Relaxed structures: amorphous Ta32Ti7Te61 oxide

A learned potential made each cell by melting and quenching, and DFT then relaxed it at 0 K.

A cell of the glass, with its volume free (O67Ta10Te19Ti2), relaxed in r2SCAN+rVV10:
98
Lattice="11.4201 0 0 0 11.4201 0 0 0 11.4201" pbc="T T T"
Ta 0.137 6.421 0.151
O 3.035 9.056 0.449
O 11.29 4.459 0.642
Te 3.435 5.738 0.626
O 10.269 10.945 0.614
O 10.893 2.05 0.745
O 5.642 8.151 0.682
Te 1.337 2.669 0.829
Ta 9.605 3.561 0.837
O 5.234 2.173 0.887
Te 8.544 0.183 1.032
O 10.665 8.256 0.985
O 5.08 10.899 1.026
Te 8.817 7.605 1.139
O 2.525 1.188 1.206
O 8.408 2.057 1.292
O 1.51 6.747 1.477
O 5.722 4.982 1.592
O 2.854 4.354 1.754
Ta 4.441 9.292 1.813
Ta 4.254 1.079 2.138
O 8.459 4.552 2.074
O 10.563 6.216 2.172
O 1.021 2.87 2.718
O 9.423 0.414 2.931
O 8.761 8.84 2.919
O 3.561 10.836 2.92
O 3.05 8.514 2.993
Te 6.786 4.768 3.063
O 5.957 0.829 3.284
O 3.621 2.34 3.349
Te 0.447 7.012 3.296
O 5.722 8.948 3.259
O 0.494 10.357 3.336
O 7.149 6.592 3.453
Ta 2.384 3.829 3.799
O 1.4 5.511 3.898
Ti 2.226 9.913 3.899
Te 9.936 2.627 3.997
Ta 7.31 8.475 4.052
Te 10.326 10.771 4.288
O 4.101 4.646 4.536
O 10.507 6.734 4.769
O 7.524 10.325 4.753
O 8.304 2.535 4.864
O 10.798 1.135 4.964
Te 6.455 0.463 5.055
O 10.665 3.937 5.134
O 2.378 11.285 5.18
O 1.863 8.628 5.333
O 2.072 3.287 5.526
O 4.934 10.847 5.46
O 7.503 7.858 5.876
O 4.527 1.991 5.995
O 6.126 4.25 6.139
Ti 10.284 5.559 6.101
Te 4.292 3.867 6.268
O 11.222 10.248 6.322
Ta 3.532 0.28 6.597
O 8.657 4.798 6.676
Te 1.08 9.083 6.965
Te 7.69 3.245 7.13
O 0.402 5.35 7.053
Te 0.668 2.298 7.422
O 9.751 7.201 7.356
Te 8.43 8.501 7.418
O 2.353 1.489 7.53
O 2.541 10.184 7.547
O 8.145 0.131 7.615
O 4.956 0.08 7.962
O 9.303 2.556 8.177
O 11.348 0.975 8.539
O 7.266 7.629 8.633
O 7.08 4.266 8.722
Te 1.397 5.386 8.702
Ta 9.353 0.677 8.806
O 1.338 3.47 8.847
O 10.016 10.173 9.183
Te 8.433 5.471 9.537
O 5.158 2.187 9.593
O 11.246 5.582 9.652
O 5.329 9.48 9.656
Te 5.381 0.079 9.773
O 4.389 6.911 9.908
Te 2.653 9.638 10.136
O 3.501 11.369 10.212
Ta 5.915 7.755 10.251
O 0.416 7.988 10.302
O 8.457 0.741 10.482
O 8.829 3.87 10.608
O 1.043 10.506 10.631
O 7.05 6.101 10.671
O 4.091 4.312 10.822
O 1.931 5.613 10.829
Ta 10.752 9.546 10.785
Te 5.737 3.377 10.944
O 8.641 8.885 11.133
O 9.559 6.294 11.249

A cell of the glass, with its volume free (O67Ta10Te19Ti2), relaxed in r2SCAN+rVV10:
98
Lattice="11.388 0 0 0 11.388 0 0 0 11.388" pbc="T T T"
O 6.016 3.646 0.037
O 6.241 8.44 0.052
O 5.79 0.846 0.15
O 0.293 8.388 0.504
Ta 0.828 10.263 0.517
O 2.574 0.267 0.631
O 9.092 1.45 0.666
Te 10.884 4.908 0.743
O 2.181 3.388 0.758
O 4.514 5.833 1.049
O 8.907 8.2 1.097
O 9.224 4.153 1.281
Te 6.275 5.211 1.314
O 0.12 0.395 1.379
Ti 1.412 1.796 1.449
O 5.336 10.267 1.418
Te 7.197 8.637 1.751
Te 4.997 0.685 1.974
O 11.258 2.776 2.239
O 1.683 9.667 2.199
Ta 9.446 2.397 2.287
O 6.634 7.009 2.44
O 6.694 1.209 2.682
O 4.444 3.488 2.94
O 10.886 6.021 3.017
O 2.243 1.909 3.052
O 9.201 0.669 3.316
Te 0.098 9.172 3.333
O 2.074 4.914 3.603
O 8.577 3.204 3.782
O 4.696 11.235 3.902
Ta 3.095 3.305 4.12
O 1.291 7.822 4.112
Te 7.678 0.06 4.228
O 0.599 10.769 4.235
Te 0.661 5.97 4.413
Te 3.732 9.687 4.355
Te 6.529 3.333 4.547
O 10.125 8.868 4.845
O 6.944 1.564 5.237
O 5.214 8.858 5.189
O 11.322 1.877 5.385
O 4.731 3.282 5.444
O 2.764 1.657 5.533
Ta 1.087 0.364 5.797
O 2.773 10.42 5.821
O 8.845 11.128 5.838
Te 10.162 3.261 6.091
O 2.331 4.092 6.067
O 7.172 4.213 6.193
O 7.777 8.649 6.25
Te 9.494 9.416 6.541
O 10.265 6.709 6.855
O 6.232 10.722 6.887
O 9.033 2.235 7.026
Ta 5.978 8.839 7.027
O 0.234 10.745 6.993
O 1.423 7.675 7.14
Te 3.008 2.722 7.152
O 4.079 8.451 7.468
O 1.443 1.67 7.691
O 11.166 3.762 7.658
Te 5.969 4.759 7.652
O 6.382 7.044 7.698
Te 7.189 0.753 7.849
Te 2.434 8.989 8.137
Te 0.124 6.595 8.173
O 5.745 3.05 8.485
O 8.45 10.969 8.639
O 7.181 5.219 8.997
O 11.012 8.151 9.148
O 6.184 9.085 9.067
O 5.795 0.359 9.193
Ta 0.252 2.646 9.212
O 2.052 3.818 9.176
O 10.408 1.274 9.364
O 2.397 7.766 9.574
Ta 6.749 7.12 9.692
O 8.45 7.922 9.749
O 7.754 1.775 9.839
O 4.784 6.716 9.942
Te 2.819 0.436 10.046
O 1.429 10.382 10.123
Ti 5.992 2.297 10.28
O 3.953 2.151 10.407
O 3.983 10.154 10.409
Ta 9.043 0.4 10.468
O 1.31 1.651 10.515
O 10.951 3.801 10.537
Te 3.203 4.054 10.713
Ta 5.858 10.344 10.665
Ta 10.027 8.226 10.864
O 10.206 6.279 11.049
O 10.302 10.241 10.958
O 2.215 5.823 11.124
Te 3.469 7.246 11.195
O 7.733 10.568 11.183
O 7.185 6.082 11.329

A cell of the glass, with its volume free (O67Ta10Te19Ti2), relaxed in r2SCAN+rVV10:
98
Lattice="11.4148 0 0 0 11.4148 0 0 0 11.4148" pbc="T T T"
O 1.508 0.439 0.237
Ti 7.56 2.407 0.246
O 6.279 6.462 0.235
O 4.019 0.283 0.253
O 6.696 0.856 0.523
Te 5.358 4.825 0.499
O 1.634 5.685 0.545
Te 0.222 7.383 0.622
Te 8.447 6.93 0.924
O 5.755 9.717 0.912
O 9.894 8.18 1.164
Ta 2.395 10.385 1.203
O 10.141 0.205 1.315
O 6.776 3.916 1.348
O 3.177 3.003 1.481
O 9.015 2.854 1.707
Te 0.797 4.584 1.799
O 0.925 9.677 2.005
O 7.483 8.06 2.141
O 11.04 6.02 2.214
Te 5.529 8.424 2.22
O 4.663 5.188 2.254
O 2.608 0.47 2.564
O 3.763 9.718 2.55
Te 8.78 4.087 3.126
Te 9.752 0.537 3.193
O 2.023 5.071 3.167
Te 4.983 11.307 3.286
Ta 3.61 3.925 3.355
O 5.124 2.601 3.509
O 10.005 10.121 3.541
O 0.065 1.156 3.587
O 5.968 9.64 3.678
O 10.404 3.712 3.924
Te 0.097 8.991 3.999
O 2.371 2.627 4.071
O 7.797 2.797 4.177
Ta 1.892 0.8 4.281
O 6.438 0.586 4.704
O 1.136 10.381 4.718
O 3.807 0.136 4.766
O 4.568 7.209 4.927
Te 6.155 2.444 5.084
O 4.147 4.537 5.064
O 1.877 7.914 5.358
Te 3.629 8.692 5.525
O 9.388 0.732 5.577
O 10.465 8.483 5.556
O 7.951 9.671 5.679
Te 1.176 6.015 5.86
O 6.57 4.848 5.966
Te 10.881 2.751 6.247
O 1.879 1.156 6.267
O 8.577 6.456 6.354
O 9.359 3.761 6.529
O 0.801 4.086 6.456
Te 4.763 5.58 6.594
Ta 8.925 8.253 6.698
Te 8.197 11.248 6.677
O 2.731 5.779 6.875
O 0.281 6.697 7.327
Ta 7.939 4.852 7.413
O 3.93 8.525 7.368
O 4.464 1.522 7.451
Te 3.003 0.278 7.575
O 9.514 10.242 7.625
O 7.152 3.075 7.83
O 7.236 8.304 7.803
O 4.622 4.097 7.871
O 11.265 2.497 8.211
O 1.038 10.008 8.236
O 9.866 7.969 8.353
O 6.839 5.87 8.62
Te 1.559 3.314 8.716
O 9.393 5.275 8.713
Ta 5.534 2.624 8.773
Ti 10.966 9.591 8.931
O 2.217 1.137 9.031
Ta 10.861 6.329 9.095
O 0.759 4.976 9.223
O 6.039 0.81 9.36
Te 3.205 8.649 9.38
Ta 6.674 7.694 9.454
O 4.118 10.296 9.459
O 4.75 7.585 9.742
O 0.248 8.047 10
O 6.646 9.591 9.962
O 4.104 2.661 10.187
O 10.492 10.839 10.223
O 6.586 3.281 10.359
O 8.946 1.736 10.627
O 1.419 2.931 10.605
O 8.242 7.603 10.58
Ta 5.689 11.001 10.744
Te 10.668 1.058 11.104
O 10.533 6.113 11.071
Ta 2.892 1.89 11.394
O 2.795 9.004 11.361

A cell of the glass, with its volume free (O69Ta10Te19Ti3), relaxed in r2SCAN+rVV10:
101
Lattice="11.5471 0 0 0 11.5471 0 0 0 11.5471" pbc="T T T"
Te 10.564 0.12 0.26
Te 2.465 7.851 0.276
O 8.672 11.534 0.364
O 7.339 5.908 0.635
O 4.15 0.315 0.898
O 2.849 9.528 0.954
O 2.124 2.312 1.08
O 10.259 1.899 1.4
O 4.8 2.882 1.37
O 9.283 4.127 1.467
O 9.454 7.001 1.473
O 6.573 10.806 1.572
O 0.709 7.476 1.652
Ta 4.607 10.217 1.68
Te 10.494 8.539 2.047
Te 1.548 3.935 2.111
O 4.75 8.217 2.191
Ta 8.116 5.426 2.328
O 4.681 5.57 2.854
O 8.778 9.566 2.927
O 6.876 4.156 3.025
O 8.331 0.989 3.096
Ta 4.984 3.578 3.077
O 0.496 9.941 3.106
O 3.228 10.822 3.079
Te 9.951 2.25 3.244
O 0.382 2.939 3.186
O 7.117 6.935 3.186
Te 1.116 0.12 3.266
O 2.987 3.565 3.293
Ta 7.57 10.874 3.355
O 1.068 5.414 3.499
O 5.526 10.445 3.593
Te 5.297 7.159 3.66
Te 1.283 7.25 3.654
O 9.356 5.474 3.84
O 10.901 7.744 3.766
O 10.849 0.709 3.954
O 5.285 2.188 4.331
Te 3.882 10.871 4.867
O 1.939 0.111 5.01
O 3.288 6.534 5.003
O 3.591 9.02 5.021
O 7.566 10.866 5.251
O 4.54 4.251 5.52
O 9.974 9.575 5.54
O 0.909 6.887 5.628
Te 8.694 5.516 5.659
Te 2.678 4.825 5.867
O 9.721 3.969 5.978
O 1.305 9.199 6.248
Te 5.723 2.872 6.393
O 9.849 6.791 6.426
Ti 2.69 7.92 6.355
Ta 11.183 8.264 6.446
Te 8.749 10.369 6.754
O 9.461 0.533 6.999
Te 11.032 2.771 7.035
O 4.85 1.347 7.101
O 2.91 6.029 7.34
O 7.356 5.202 7.437
O 2.793 3.536 7.552
O 3.879 8.487 7.587
O 0.236 4.334 7.856
O 10.277 9.399 7.901
O 5.238 3.792 8.108
O 7.162 1.709 8.24
O 0.424 7.674 8.159
O 0.442 1.496 8.278
O 9.681 2.867 8.363
Te 2.006 0.446 8.49
Ti 5.642 0.675 8.824
O 4.421 10.709 8.833
Ta 3.46 4.67 8.919
O 1.183 10.418 9.018
Te 8.811 1.336 9.141
Te 6.673 5 9.154
Te 4.832 8.879 9.195
O 4.948 5.921 9.258
Te 0.038 5.329 9.543
Ta 11.366 9.008 9.495
O 7.399 6.814 9.565
O 6.982 10.974 9.558
O 1.918 5.54 9.798
O 3.335 8.236 10.095
O 2.412 1.03 10.231
O 10.168 7.682 10.248
O 5.173 1.496 10.259
O 3.599 3.584 10.445
O 10.363 10.422 10.354
O 10.662 1.553 10.621
O 8.345 2.611 10.551
O 9.355 5.095 10.56
O 0.021 3.933 10.813
O 0.983 8.472 10.917
Ta 8.614 6.815 11.014
Ta 7.225 10.331 11.325
Ti 9.804 3.349 11.41
O 8.037 8.728 11.392
O 5.367 9.66 11.368
Ta 3.637 1.946 11.532

A cell of the glass, with its volume free (O67Ta10Te19Ti2), relaxed in r2SCAN+rVV10:
98
Lattice="11.5083 0 0 0 11.5083 0 0 0 11.5083" pbc="T T T"
Te 5.848 3.465 0.114
Te 10.384 3.686 0.073
O 0.896 11.179 0.19
O 10.986 1.768 0.276
O 2.33 7.938 0.324
Te 3.24 9.658 0.888
O 4.573 11.327 0.886
O 3.82 2.843 0.979
Te 8.54 9.472 0.981
O 4.816 8.654 1.079
O 7.45 10.981 1.174
Ta 0.017 0.71 1.783
O 1.648 1.594 2.036
O 7.356 8.307 2.01
Te 5.99 0.36 2.341
O 9.68 1.231 2.429
O 11.266 10.38 2.364
O 5.649 6.222 2.641
Te 3.32 2.631 2.76
Ta 5.642 8.206 2.81
O 8.828 5.732 3.012
Te 10.394 7.193 3.23
O 3.581 7.934 3.247
O 5.563 10.225 3.186
O 4.204 1.069 3.307
O 5.12 3.619 3.379
O 0.745 8.091 3.541
O 11.191 5.569 3.828
O 7.358 0.431 3.901
Ti 0.731 10.064 3.933
O 0.294 0.617 4.002
O 8.15 3.084 3.983
Te 9.005 1.347 4.19
Te 5.67 5.192 4.213
Te 2.436 6.829 4.192
O 2.442 10.455 4.161
O 10.642 2.959 4.339
Ta 9.475 4.524 4.287
O 6.281 8.032 4.624
O 4.027 5.757 4.932
O 9.757 7.784 4.899
Te 0.854 2.061 5.175
O 4.278 9.249 5.481
O 0.156 9.773 5.612
O 9.015 5.388 5.834
O 2.239 7.781 5.827
Te 6.057 9.683 5.837
O 2.415 1.115 5.866
Ta 3.226 10.907 5.907
O 4.966 11.435 6.375
O 11.311 1.27 6.52
O 0.195 6.567 6.684
Ta 9.567 7.102 6.82
O 9.001 2.657 7
Ta 0.889 8.64 6.965
Te 7.047 2.871 7.074
O 0.032 3.75 7.149
O 2.496 5.098 7.211
O 2.211 10.075 7.283
O 4.939 3.353 7.506
O 8.004 7.821 7.468
O 10.565 8.594 7.557
O 5.764 8.889 7.576
O 4.901 6.19 7.928
Te 0.775 5.224 7.977
Ta 10.526 2.14 8.094
O 6.901 1.319 8.159
O 7.358 4.264 8.252
O 9.742 5.866 8.283
Ta 4.009 4.551 8.498
Te 4.015 7.766 8.541
O 8.082 10.169 8.538
O 9.632 0.651 8.733
O 1.343 8.194 8.87
Ta 7.061 8.556 9.114
O 0.627 1.712 9.172
O 2.384 3.692 9.26
Te 7.793 0.249 9.534
Ta 8.492 5.179 9.635
O 3.363 1.225 9.677
O 9.913 3.357 9.65
O 3.027 6.462 9.668
O 7.515 6.73 9.669
O 5.969 10.823 9.675
O 5.305 8.086 9.861
O 4.879 4.257 10.206
Te 11.34 10.434 10.324
Te 1.911 2.287 10.449
Ti 4.61 0.179 10.522
Te 1.215 7.205 10.534
O 3.393 10.124 10.574
O 5.847 1.712 10.943
O 7.563 3.936 10.881
O 7.756 8.96 10.881
O 9.777 5.547 10.99
O 11.353 8.637 10.994
O 0.63 4.125 11.197
O 9.71 10.801 11.157

A cell of the glass, with its volume free (O67Ta10Te19Ti2), relaxed in r2SCAN+rVV10:
98
Lattice="11.4176 0 0 0 11.4176 0 0 0 11.4176" pbc="T T T"
O 5.16 11.049 0.052
O 5.77 2.126 0.244
O 1.409 3.523 0.248
Ta 1.503 9.208 0.203
Ta 1.298 1.58 0.628
O 11.068 5.798 0.557
O 8.396 5.938 0.666
O 1.337 11.07 0.793
O 4.52 6.771 0.951
O 3.183 9.152 1.207
Ta 6.371 5.889 1.324
Te 9.633 10.314 1.286
O 0.417 8.551 1.492
Te 4.866 0.617 1.738
O 6.817 0.438 1.756
O 8.724 8.781 1.951
O 7.486 4.439 2.272
Te 4.037 7.934 2.336
Te 9.35 4.687 2.399
O 1.019 1.784 2.471
O 9.299 0.12 2.64
O 5.068 4.966 2.559
O 6.724 7.209 2.656
O 2.393 7.026 2.805
O 4.885 10.486 2.965
O 9.304 6.377 3.32
Te 7.484 1.247 3.5
O 5.597 1.674 3.54
Ti 8.208 7.83 3.508
Te 0.689 7.226 3.63
Te 0.781 0.042 3.707
O 0.453 5.373 3.651
O 2.713 0.283 3.751
O 9.363 3.689 4.066
O 2.94 4.429 4.139
Te 4.939 4.577 4.426
O 9.043 9.125 4.631
O 7.179 11.112 4.553
Te 1.322 3.731 4.748
O 1.022 9.707 4.709
O 4.64 6.459 4.838
Te 4.231 11.038 4.772
O 3.703 9.176 4.876
O 7.073 5.086 4.956
O 6.851 8.059 5.045
O 0.382 0.931 5.288
O 1.536 7.324 5.467
O 7.58 2.247 5.604
Te 8.333 3.991 5.78
Ta 7.723 9.703 5.858
O 2.245 2.586 6.12
O 10.329 6.887 6.056
Ta 5.076 7.895 6.081
O 0.841 4.765 6.289
Ta 1.942 9.331 6.343
O 2.782 11.092 6.37
O 5.83 9.673 6.521
O 4.305 4.425 6.686
Ta 0.548 6.488 7.048
Ta 1.408 1.239 7.146
O 3.454 8.351 7.142
O 8.201 11.198 7.052
O 8.463 8.546 7.345
O 7 4.203 7.498
O 5.586 6.749 7.479
Te 8.867 6.689 7.464
O 0.702 10.729 7.486
Te 7.125 1.225 7.626
O 0.777 8.411 7.596
O 11.398 2.04 8.055
Ta 5.347 4.813 8.059
O 8.622 2.2 8.19
O 2.048 6.302 8.302
O 10.537 6.437 8.461
O 2.514 1.131 8.64
Te 10.745 9.854 8.566
O 10.106 0.064 9.237
O 5.041 3.168 9.22
O 6.798 0.381 9.336
O 8.033 6.61 9.292
Te 3.315 7.259 9.37
Ta 10.027 1.989 9.563
O 4.152 5.562 9.606
Te 3.824 0.144 9.814
O 10.478 3.803 10.008
O 2.743 10.081 10.023
O 0.095 9.42 10.212
Te 0.519 4.914 10.664
O 8.509 1.816 10.829
O 2.044 7.423 10.762
Te 4.684 3.554 11.033
Te 8.439 7.453 10.951
Ti 7.188 0.656 11.096
O 3.07 1.386 11.116
O 11.128 1.488 11.13
O 6.134 4.729 11.163
O 6.643 7.542 11.396
O 8.254 10.556 11.415
